Relaxed structures from a DFT study of one Nb atom on free-standing pristine hexagonal bilayer SiO2

They can include metastable forms and reference structures, such as a clean host or a free molecule. Learned potentials proposed many of the starting structures, and made any amorphous part.

A slab (NbO56Si28, net moment 1 μB), relaxed in r2SCAN+rVV10:
85
Lattice="13.1546 4.5569 0 -10.5236 9.1137 0 0 0 18" pbc="T T F"
O 1.327 2.253 5.648
O -5.205 4.557 5.648
O 0.056 4.559 5.646
O 10.581 4.557 5.644
O -1.303 6.811 5.65
O 3.96 6.81 5.65
O 1.329 6.861 5.649
O 6.59 6.858 5.648
O -2.574 9.114 5.648
O 2.688 9.114 5.646
O -3.933 11.368 5.648
O 3.959 11.42 5.648
O -1.305 2.305 5.67
O 3.959 2.304 5.651
O 5.318 4.556 5.65
O -6.565 6.81 5.651
O 9.222 6.81 5.669
O -3.934 6.86 5.651
O -7.836 9.115 5.651
O -1.301 11.418 5.669
O 1.327 11.366 5.67
Si 2.657 1.52 6.187
Si 0.031 3.042 6.189
Si 5.289 3.037 6.187
Si -5.235 6.075 6.187
Si 0.028 6.077 6.186
Si 5.289 6.075 6.187
Si 10.551 6.07 6.197
Si -7.865 7.596 6.188
Si -2.604 7.595 6.187
Si 2.659 7.595 6.186
Si 7.916 7.597 6.189
Si -2.607 10.63 6.189
Si 2.663 10.63 6.189
Si 0.028 12.158 6.196
O 2.654 1.521 7.799
O 0.041 3.049 7.799
O 5.291 3.035 7.798
O 10.551 6.034 7.812
O -5.235 6.073 7.799
O 0.028 6.076 7.797
O 5.29 6.074 7.798
O -7.867 7.596 7.799
O -2.604 7.596 7.798
O 2.659 7.597 7.797
O 7.906 7.602 7.8
O -2.615 10.624 7.8
O 2.674 10.624 7.799
O 0.029 12.193 7.811
Si 2.657 1.52 9.411
Si 0.039 3.05 9.41
Si 5.288 3.036 9.411
Si -5.236 6.077 9.411
Si 0.029 6.082 9.41
Si 5.286 6.071 9.41
Si 10.55 6.096 9.419
Si -7.864 7.599 9.411
Si -2.605 7.592 9.41
Si 2.66 7.593 9.409
Si 7.905 7.6 9.411
Si -2.615 10.625 9.411
Si 2.674 10.625 9.41
Si 0.028 12.132 9.419
O 1.319 2.238 9.949
O -1.312 2.34 9.932
O 3.947 2.322 9.945
O -5.195 4.559 9.95
O 0.086 4.565 9.949
O 5.34 4.554 9.945
O -6.571 6.801 9.945
O -1.313 6.793 9.944
O 3.943 6.78 9.944
O 9.2 6.793 9.935
O -3.941 6.871 9.945
O 1.315 6.89 9.944
O 6.571 6.879 9.949
O -7.818 9.116 9.945
O -2.559 9.11 9.949
O 2.724 9.109 9.949
O -3.949 11.345 9.949
O 1.323 11.334 9.932
O -1.32 11.432 9.935
O 3.954 11.436 9.949
O 10.612 4.557 9.989
Nb 10.769 4.559 12.356

A slab (NbO56Si28, net moment 3 μB), relaxed in r2SCAN+rVV10:
85
Lattice="13.1546 4.5569 0 -10.5236 9.1137 0 0 0 18" pbc="T T F"
O 0 4.539 5.646
O 10.525 4.538 5.649
O -3.944 6.815 5.65
O 9.212 6.819 5.65
O -2.631 9.096 5.648
O -1.311 2.259 5.672
O 1.317 2.262 5.672
O 3.949 2.262 5.651
O 5.263 4.54 5.653
O -6.574 6.819 5.654
O -1.312 6.819 5.672
O 1.316 6.817 5.672
O 3.948 6.818 5.651
O 6.58 6.817 5.654
O -7.892 9.096 5.651
O 2.631 9.096 5.651
O 7.894 9.095 5.653
O -3.944 11.376 5.652
O -1.313 11.373 5.652
O 1.318 11.375 5.652
O 3.949 11.374 5.654
Si 2.637 1.5 6.192
Si 0.002 3.026 6.199
Si 5.264 3.022 6.189
Si -5.26 6.057 6.19
Si 0.001 6.052 6.199
Si 5.264 6.059 6.19
Si 10.522 6.054 6.191
Si -7.89 7.578 6.19
Si -2.634 7.58 6.191
Si 2.636 7.58 6.192
Si 7.896 7.577 6.19
Si -2.63 10.615 6.188
Si 2.633 10.615 6.19
Si 0.002 12.133 6.189
O 2.647 1.494 7.803
O 5.263 3.022 7.801
O 0.002 3.062 7.814
O 0.001 6.016 7.814
O 10.512 6.046 7.802
O -5.258 6.058 7.801
O 5.262 6.061 7.801
O -7.891 7.58 7.802
O -2.645 7.586 7.801
O 2.645 7.586 7.803
O 7.899 7.575 7.801
O -2.63 10.613 7.799
O 2.634 10.614 7.801
O 0.002 12.134 7.8
Si 2.648 1.496 9.414
Si 0.004 3 9.422
Si 5.267 3.025 9.413
Si 10.515 6.046 9.413
Si -5.262 6.054 9.414
Si 0.002 6.078 9.422
Si 5.266 6.06 9.414
Si -7.889 7.577 9.414
Si -2.644 7.586 9.413
Si 2.645 7.584 9.414
Si 7.897 7.576 9.414
Si -2.631 10.617 9.412
Si 2.634 10.618 9.413
Si 0.001 12.128 9.412
O -1.28 2.183 9.933
O 1.363 2.319 9.937
O 6.619 2.332 9.946
O 5.195 4.543 9.947
O 1.359 6.762 9.937
O 6.615 6.759 9.947
O -6.545 6.868 9.947
O -1.284 6.892 9.933
O 7.829 9.094 9.947
O -1.276 11.305 9.945
O 3.979 11.324 9.947
O 1.351 11.432 9.947
O 3.991 2.202 9.951
O -0.078 4.539 9.991
O 10.449 4.531 9.951
O -3.916 6.759 9.951
O 3.988 6.88 9.952
O 9.244 6.873 9.951
O -7.948 9.095 9.952
O -2.713 9.101 9.951
O 2.571 9.1 9.952
Nb -0.275 4.538 12.354

A slab (NbO56Si28, net moment 1 μB), relaxed in r2SCAN+rVV10:
85
Lattice="13.1546 4.5569 0 -10.5236 9.1137 0 0 0 18" pbc="T T F"
O 2.641 9.052 6.736
O 3.947 11.374 6.693
O -1.305 2.288 6.837
O 1.343 2.343 6.833
O 3.986 2.252 6.822
O 5.309 4.521 6.838
O -0.032 4.578 6.823
O -1.35 6.839 6.85
O 1.298 6.818 6.809
O 3.952 6.766 6.827
O 6.579 6.848 6.834
O -6.6 6.887 6.816
O -3.976 6.878 6.847
O 9.206 6.87 6.842
O -7.948 9.14 6.795
O -1.26 11.414 6.846
O -5.285 4.596 6.853
O 10.557 4.581 6.869
O -2.589 9.133 6.867
O -3.89 11.377 6.867
O 1.344 11.376 6.928
Si 2.641 1.538 7.342
Si 2.636 7.55 7.332
Si -7.95 7.612 7.302
Si 2.681 10.568 7.294
Si 5.306 3.003 7.378
Si 0.002 3.065 7.355
Si 5.287 6.042 7.366
Si -5.297 6.123 7.371
Si -0.024 6.093 7.368
Si 10.523 6.103 7.38
Si -2.651 7.618 7.393
Si 7.884 7.626 7.375
Si -2.556 10.65 7.414
Si 0.035 12.177 7.445
O 2.632 7.518 8.946
O -8.025 7.628 8.927
O 2.926 10.443 8.878
O 2.649 1.522 8.961
O 5.276 2.969 8.99
O 0.011 3.085 8.973
O 5.318 6.016 8.977
O -0.023 6.099 8.982
O -5.359 6.157 8.984
O 10.5 6.204 8.994
O -2.69 7.599 9.003
O 7.864 7.649 8.99
O -2.521 10.651 9.021
O -0.021 12.251 9.033
Si 2.584 10.373 10.446
Si -8.112 7.616 10.524
Si 2.636 1.548 10.561
Si 5.347 2.933 10.599
Si 0.043 3.107 10.571
Si 5.303 5.968 10.587
Si -0.049 6.133 10.592
Si -5.397 6.178 10.592
Si 10.481 6.161 10.597
Si 2.69 7.479 10.56
Si -2.689 7.638 10.614
Si 7.846 7.68 10.599
Si -2.461 10.68 10.641
Si 0.29 12.012 10.645
O 1.007 10.452 10.686
O 4.033 2.113 11.123
O -1.186 2.165 11.133
O 1.413 2.446 11.119
O 5.371 4.455 11.132
O -0.047 4.602 11.134
O 3.883 6.539 11.093
O -1.422 6.777 11.135
O 6.569 6.832 11.126
O -6.79 6.883 11.09
O 1.267 6.924 11.109
O -4.099 6.99 11.128
O 9.245 7.049 11.135
O 3.071 8.965 11.073
O -8.239 9.147 11.101
O 7.755 9.208 11.127
O -3.86 11.326 11.147
O 3.599 11.562 11.077
O 10.532 4.684 11.215
O -2.5 9.138 11.153
O -1.214 11.515 11.196
Nb 12.764 4.444 11.307

A slab (NbO56Si28, net moment 1 μB), relaxed in r2SCAN+rVV10:
85
Lattice="13.1546 4.5569 0 -10.5236 9.1137 0 0 0 18" pbc="T T F"
O 10.479 4.557 6.709
O 1.248 11.304 6.717
O -1.385 11.404 6.686
O 1.272 2.244 6.82
O -1.357 2.321 6.814
O 3.894 2.303 6.816
O 5.271 4.548 6.809
O -5.243 4.561 6.787
O 0.026 4.554 6.84
O -6.613 6.808 6.846
O -3.972 6.848 6.802
O -1.332 6.801 6.805
O 3.956 6.825 6.79
O 6.581 6.828 6.784
O 1.301 6.855 6.784
O -7.888 9.102 6.819
O -2.623 9.092 6.76
O -4.006 11.337 6.759
O 3.917 11.385 6.804
O 9.198 6.817 7.047
O 2.649 9.109 7.028
Si -0.061 12.127 7.231
Si 5.242 3.023 7.331
Si 5.271 6.067 7.346
Si -2.639 7.587 7.33
Si -2.663 10.615 7.285
Si 2.603 1.51 7.354
Si -0.017 3.036 7.369
Si 10.551 6.03 7.379
Si -5.27 6.074 7.355
Si 0 6.081 7.353
Si 2.635 7.536 7.379
Si -7.923 7.587 7.364
Si 7.846 7.623 7.384
Si 2.588 10.671 7.371
O 5.266 3.014 8.938
O -2.634 7.595 8.939
O -2.62 10.637 8.886
O -0.003 12.169 8.853
O 2.587 1.498 8.968
O -0.027 3.022 8.984
O 10.789 5.849 9.003
O -5.259 6.08 8.967
O 0.016 6.102 8.965
O 5.292 6.078 8.961
O 2.639 7.354 8.968
O -7.97 7.598 8.98
O 7.691 7.733 8.973
O 2.552 10.945 8.999
Nb 1.951 13.257 9.05
Si -2.525 10.682 10.505
Si 2.642 1.532 10.584
Si 0.001 3.047 10.603
Si 5.317 3.005 10.55
Si 5.303 6.047 10.579
Si 10.541 6.044 10.646
Si -5.266 6.123 10.581
Si 0 6.096 10.58
Si 2.666 7.513 10.566
Si -7.934 7.606 10.601
Si -2.618 7.635 10.553
Si 7.857 7.668 10.568
Si 2.589 10.642 10.645
Si 0.195 12.263 10.621
O 9.27 6.988 10.908
O 2.78 9.072 10.919
O -1.226 11.465 10.962
O 3.995 2.241 11.086
O 1.352 2.336 11.122
O 5.316 4.523 11.089
O -0.01 4.573 11.109
O -1.33 6.833 11.099
O 3.967 6.758 11.14
O 6.609 6.82 11.141
O -6.589 6.883 11.1
O -3.958 6.91 11.096
O 1.311 6.856 11.145
O -7.944 9.129 11.124
O -2.539 9.157 11.052
O -3.879 11.381 11.058
O -1.294 2.266 11.172
O -5.294 4.614 11.153
O 3.925 11.389 11.172
O 10.246 4.613 11.314
O 1.197 11.092 11.31

A slab (NbO56Si28, net moment 3 μB), relaxed in r2SCAN+rVV10:
85
Lattice="13.1546 4.5569 0 -10.5236 9.1137 0 0 0 18" pbc="T T F"
O 10.492 4.525 5.94
O 1.339 11.236 6.572
O -1.245 2.275 6.808
O 1.33 6.841 7.04
Si 0.157 12.344 6.983
O 4.013 2.279 7.122
Si 10.685 5.742 7.08
O 9.317 6.646 7.147
O -6.582 6.675 7.103
O -1.33 6.832 7.11
O 4.033 6.904 7.077
O -7.798 9.082 7.08
O 3.932 11.413 7.116
O -1.235 11.483 7.105
O 1.351 2.248 7.182
O -5.018 4.482 7.242
O 5.298 4.591 7.157
O 6.687 6.85 7.236
O -3.964 6.924 7.153
O 6.667 2.329 7.276
O 0.031 4.544 7.258
O -2.526 9.184 7.256
O 2.646 9.128 7.471
Si 2.532 10.727 7.535
Si 2.703 1.492 7.643
Si -0.033 2.973 7.622
Si -7.844 7.551 7.609
Si 5.304 3.071 7.703
Si -5.204 6.027 7.681
Si 0.01 6.11 7.65
Si 5.323 6.119 7.685
Si 2.66 7.523 7.666
Si -2.613 7.635 7.696
Si 8.086 7.491 7.753
Si -2.491 10.725 7.771
Nb 11.525 4.381 9.046
O 2.228 11.226 9.119
O -0.227 2.776 9.242
O 2.634 7.194 9.236
O -7.848 7.596 9.219
O 2.705 1.453 9.253
O 5.2 3.092 9.309
O -5.275 6.088 9.29
O 5.247 6.124 9.297
O 0.001 6.248 9.254
O -2.635 7.562 9.306
O 8.1 7.481 9.374
O -2.459 10.717 9.398
O 10.524 5.909 9.761
O -0.336 12.358 9.806
Si 2.461 10.778 10.722
Si -7.924 7.583 10.825
Si 2.6 7.572 10.791
Si 2.626 1.497 10.86
Si -0.071 2.992 10.862
Si 5.207 3.079 10.916
Si -5.301 6.065 10.898
Si -0.012 6.123 10.857
Si 5.229 6.127 10.908
Si -2.669 7.583 10.915
O 2.481 9.183 10.899
Si 7.933 7.564 10.979
Si -2.646 10.653 11.005
O -0.006 4.557 11.237
O 3.863 11.379 11.232
O 1.301 2.283 11.323
O 3.923 2.253 11.446
O 6.544 2.343 11.434
O 5.125 4.604 11.447
Si 10.504 6.07 11.36
O -6.638 6.816 11.416
O 6.594 6.79 11.443
O 3.967 7.005 11.443
O -7.958 9.089 11.399
O -2.735 9.103 11.447
O 7.823 9.107 11.431
Si -0.156 12.195 11.403
O -3.98 6.808 11.45
O -1.333 6.841 11.451
O 1.304 6.864 11.451
O 1.27 11.419 11.608
O -1.279 2.319 11.711
O 9.189 6.91 11.765
O -1.419 11.309 11.861
O 10.474 4.576 12.06

A slab (NbO56Si28, net moment 3 μB), relaxed in r2SCAN+rVV10:
85
Lattice="13.1546 4.5569 0 -10.5236 9.1137 0 0 0 18" pbc="T T F"
O -1.284 2.219 5.647
O 3.978 2.221 5.649
O -1.284 11.333 5.649
O 1.346 2.261 5.672
O -0.002 4.516 5.672
O 5.26 4.518 5.653
O 10.519 4.518 5.673
O -6.547 6.815 5.654
O -3.917 6.776 5.653
O -1.286 6.813 5.651
O 1.346 6.776 5.651
O 3.977 6.815 5.654
O 6.608 6.776 5.651
O 9.24 6.814 5.672
O -7.896 9.075 5.65
O -2.634 9.073 5.652
O 2.628 9.074 5.655
O 7.891 9.074 5.651
O 3.978 11.334 5.654
O -3.915 11.372 5.652
O 1.348 11.373 5.65
Si 2.656 1.478 6.191
Si 0.015 2.995 6.199
Si 5.283 2.999 6.189
Si -5.243 6.036 6.191
Si 0.019 6.041 6.193
Si 5.282 6.037 6.19
Si 10.549 6.039 6.2
Si -7.873 7.556 6.191
Si -2.612 7.555 6.19
Si 2.65 7.555 6.191
Si 7.909 7.557 6.193
Si -2.611 10.593 6.188
Si 2.651 10.594 6.191
Si 0.02 12.106 6.191
O 2.668 1.474 7.802
O -0.016 2.978 7.814
O 5.282 2.998 7.8
O -5.244 6.034 7.802
O 5.283 6.038 7.801
O 0.019 6.052 7.803
O 10.58 6.056 7.815
O -7.874 7.56 7.802
O -2.612 7.553 7.801
O 2.648 7.554 7.802
O 7.899 7.561 7.803
O -2.609 10.593 7.799
O 2.65 10.595 7.802
O 0.02 12.093 7.802
Si 2.666 1.476 9.413
Si 0.036 3.01 9.422
Si 5.287 3 9.412
Si -5.245 6.038 9.414
Si 5.279 6.036 9.414
Si 10.526 6.026 9.422
Si 0.016 6.052 9.415
Si -7.873 7.558 9.414
Si -2.617 7.556 9.413
Si 2.65 7.556 9.414
Si 7.901 7.562 9.415
Si -2.612 10.59 9.412
Si 2.654 10.594 9.415
Si 0.02 12.095 9.413
O 1.392 2.317 9.932
O 6.644 2.315 9.945
O -0.066 4.527 9.937
O 5.205 4.518 9.946
O 10.452 4.505 9.933
O -3.89 6.725 9.947
O -6.519 6.867 9.947
O 4 6.858 9.947
O 9.262 6.871 9.937
O -2.704 9.074 9.945
O 2.581 9.075 9.947
O 4.006 11.288 9.947
O -1.25 2.159 9.991
O 4.017 2.167 9.951
O 1.371 6.737 9.952
O 6.631 6.731 9.951
O -1.261 6.872 9.951
O -7.949 9.076 9.95
O 7.827 9.077 9.952
O -1.253 11.268 9.95
O 1.377 11.416 9.951
Nb -1.14 1.975 12.353

A slab (NbO56Si28, net moment 3 μB), relaxed in r2SCAN+rVV10:
85
Lattice="13.1546 4.5569 0 -10.5236 9.1137 0 0 0 18" pbc="T T F"
O -1.294 2.284 6.803
O 3.961 2.274 6.826
O 10.498 4.525 6.806
O -0.025 4.57 6.829
O -3.984 6.846 6.824
O 6.609 6.802 6.826
O -7.879 9.128 6.805
O 2.644 9.081 6.829
O 7.883 9.104 6.804
O -1.336 11.375 6.827
O 3.923 11.361 6.803
O 1.359 2.351 6.874
O 5.273 4.549 6.851
O -1.336 6.835 6.859
O 1.313 6.823 6.854
O 3.962 6.819 6.859
O -2.652 9.102 6.852
O 1.268 11.305 6.872
O -3.949 11.383 6.852
O 9.254 6.831 7.036
O -6.626 6.829 7.052
Si 2.647 1.53 7.385
Si 5.264 3.031 7.388
Si 0.005 3.058 7.385
Si -5.259 6.049 7.402
Si 10.6 6.025 7.387
Si -0.014 6.08 7.388
Si 5.284 6.065 7.387
Si -7.98 7.629 7.39
Si -2.66 7.585 7.387
Si 2.637 7.571 7.388
Si 7.884 7.601 7.4
Si -2.64 10.619 7.388
Si 2.619 10.593 7.385
Si -0.023 12.123 7.385
O 2.744 1.524 9
O 5.258 3.036 9
O -0.046 3.14 9
O 10.852 5.877 9
O -5.131 5.965 9
O -0.012 6.082 9
O 5.304 6.077 9
O -2.682 7.573 9
O 2.636 7.569 9
O 7.77 7.676 9
O -8.244 7.784 9.001
O 2.667 10.511 9
O -2.634 10.615 9
O -0.117 12.126 9
Nb 2.632 13.658 9.002
Si 2.647 1.53 10.615
Si 5.264 3.032 10.613
Si 0.005 3.059 10.615
Si -5.258 6.049 10.598
Si 10.6 6.025 10.612
Si -0.013 6.08 10.612
Si 5.284 6.065 10.613
Si -7.979 7.629 10.611
Si -2.66 7.586 10.613
Si 2.637 7.571 10.612
Si 7.884 7.601 10.599
Si -2.64 10.62 10.612
Si 2.619 10.593 10.615
Si -0.023 12.123 10.615
O -6.622 6.834 10.948
O 9.254 6.832 10.964
O 1.361 2.355 11.126
O 5.268 4.55 11.149
O -1.332 6.842 11.141
O 1.316 6.819 11.146
O 3.964 6.823 11.141
O -2.66 9.102 11.148
O 1.272 11.311 11.129
O -3.946 11.389 11.148
O -1.293 2.281 11.197
O 3.964 2.27 11.174
O 10.493 4.525 11.193
O -0.03 4.57 11.172
O -3.98 6.84 11.176
O 6.61 6.799 11.174
O -7.884 9.128 11.196
O 2.638 9.081 11.171
O 7.88 9.104 11.196
O -1.332 11.369 11.174
O 3.927 11.354 11.197

A slab (NbO56Si28, net moment 1 μB), relaxed in r2SCAN+rVV10:
85
Lattice="13.1546 4.5569 0 -10.5236 9.1137 0 0 0 18" pbc="T T F"
O 10.234 4.619 6.684
O 1.2 11.112 6.689
O -1.295 2.264 6.828
O -5.3 4.619 6.848
O 3.924 11.393 6.83
O 3.993 2.244 6.914
O 1.35 2.344 6.881
O 5.308 4.53 6.908
O -0.019 4.577 6.895
O -1.331 6.843 6.903
O 3.967 6.77 6.856
O 6.609 6.823 6.857
O -6.589 6.892 6.896
O -3.958 6.913 6.905
O 1.31 6.856 6.855
O -7.95 9.135 6.877
O -2.546 9.164 6.948
O -3.88 11.392 6.943
O -1.227 11.468 7.038
O 9.27 6.998 7.082
O 2.767 9.079 7.08
Si 2.639 1.538 7.418
Si 5.313 3.012 7.449
Si -0.004 3.05 7.399
Si 10.536 6.048 7.353
Si -5.269 6.129 7.419
Si -0.003 6.101 7.421
Si 5.3 6.054 7.418
Si 2.663 7.519 7.433
Si -7.934 7.612 7.4
Si -2.621 7.642 7.448
Si 7.857 7.672 7.429
Si 2.586 10.649 7.355
Si 0.191 12.273 7.381
Si -2.528 10.689 7.496
O 2.584 1.503 9.033
O -0.033 3.021 9.018
O 10.777 5.856 8.997
O -5.266 6.085 9.034
O 0.016 6.108 9.036
O 5.289 6.084 9.036
O 2.639 7.36 9.03
O -7.963 7.601 9.02
O 7.697 7.729 9.026
O 2.548 10.956 9
Nb 1.943 13.27 8.952
O 5.261 3.022 9.061
O -2.636 7.602 9.062
O -2.623 10.643 9.115
O -0.002 12.165 9.148
Si 2.6 1.515 10.647
Si -0.021 3.041 10.634
Si 10.547 6.034 10.623
Si -5.274 6.079 10.646
Si -0.002 6.089 10.648
Si 2.634 7.542 10.62
Si -7.924 7.593 10.636
Si 7.845 7.626 10.616
Si 2.587 10.678 10.628
Si 5.238 3.031 10.668
Si 5.268 6.074 10.651
Si -2.643 7.593 10.67
Si -2.668 10.623 10.716
Si -0.063 12.13 10.77
O 9.225 6.871 10.96
O 2.59 9.114 10.968
O -1.333 2.28 11.192
O 1.298 2.299 11.181
O 3.919 2.26 11.186
O 6.542 2.281 11.242
O -0.034 4.561 11.161
O 5.21 4.556 11.189
O -3.946 6.803 11.197
O 1.326 6.814 11.218
O 6.606 6.787 11.21
O -6.588 6.861 11.157
O -1.306 6.858 11.196
O 3.981 6.879 11.206
O -7.945 9.108 11.183
O -2.687 9.099 11.24
O 7.854 9.122 11.213
O 3.941 11.345 11.19
O 10.425 4.562 11.286
O -1.362 11.363 11.316
O 1.271 11.351 11.29

A slab (NbO56Si28, net moment 1 μB), relaxed in r2SCAN+rVV10:
85
Lattice="13.1546 4.5569 0 -10.5236 9.1137 0 0 0 18" pbc="T T F"
O 0.008 2.163 6.361
Nb 12.299 4.999 6.659
O 0.173 4.715 7.074
O 9.941 4.267 7.225
O -1.37 6.906 7.174
O 3.874 6.857 7.248
O 9.094 6.877 7.211
O 1.249 7.096 7.168
O -8.002 9.278 7.24
O 4.477 1.938 7.284
O 5.158 4.519 7.285
O -3.963 6.648 7.259
O 6.486 6.783 7.272
O -6.568 7.017 7.286
O -2.975 9.057 7.302
O 7.63 9.12 7.258
O 2.665 9.258 7.259
O 3.955 11.538 7.251
O 1.409 11.685 7.284
O 6.974 2.574 7.375
O -1.063 10.792 7.415
Si 0.505 3.185 7.489
O 2.11 2.905 7.574
Si 10.277 5.876 7.748
Si 0.001 6.204 7.663
Si 3.008 1.597 7.85
Si -5.36 6.069 7.803
Si 5.161 6.05 7.805
Si -2.729 7.531 7.784
Si 7.773 7.598 7.79
Si 2.607 7.714 7.763
Si -7.897 7.757 7.818
Si 2.667 10.763 7.824
Si 5.503 3.049 7.853
Si -2.582 10.502 7.889
Si -0.1 11.986 7.885
O -0.088 2.977 9.001
O -0.007 6.172 9.271
O 3.064 1.34 9.431
O 10.054 5.841 9.365
O 5.167 6.048 9.416
O -5.348 6.075 9.412
O -2.666 7.538 9.396
O 7.812 7.633 9.403
O -7.94 7.685 9.426
O 2.607 7.673 9.372
O 2.603 10.716 9.425
O 5.385 3.067 9.464
O -2.642 10.514 9.496
O -0.036 12.056 9.48
Si -0.042 2.969 10.62
Si -0.017 6.033 10.873
Si 10.393 6.014 10.921
Si 2.705 1.505 10.985
Si -5.313 6.071 11.023
Si 5.222 6.069 11.027
Si -2.648 7.526 11.011
Si -7.918 7.637 11.045
Si 2.592 7.597 10.984
Si 7.848 7.605 11.014
Si 2.608 10.652 11.046
Si 5.288 3.039 11.078
Si -2.646 10.554 11.106
Si -0.041 12.123 11.096
O -1.345 2.189 11.161
O 1.296 2.251 11.168
O -0.033 4.465 11.23
O -1.327 6.739 11.494
O -3.966 6.778 11.548
O 1.29 6.775 11.467
O 3.903 6.844 11.543
O 6.541 6.829 11.546
O 2.569 9.116 11.536
O 3.933 2.338 11.621
O 10.436 4.54 11.594
O 5.276 4.564 11.602
O -6.595 6.882 11.562
O 9.19 6.889 11.561
O -2.636 9.024 11.613
O -7.925 9.141 11.629
O 7.802 9.117 11.569
O -3.957 11.335 11.635
O -1.329 11.32 11.64
O 1.31 11.416 11.619
O 3.942 11.385 11.568
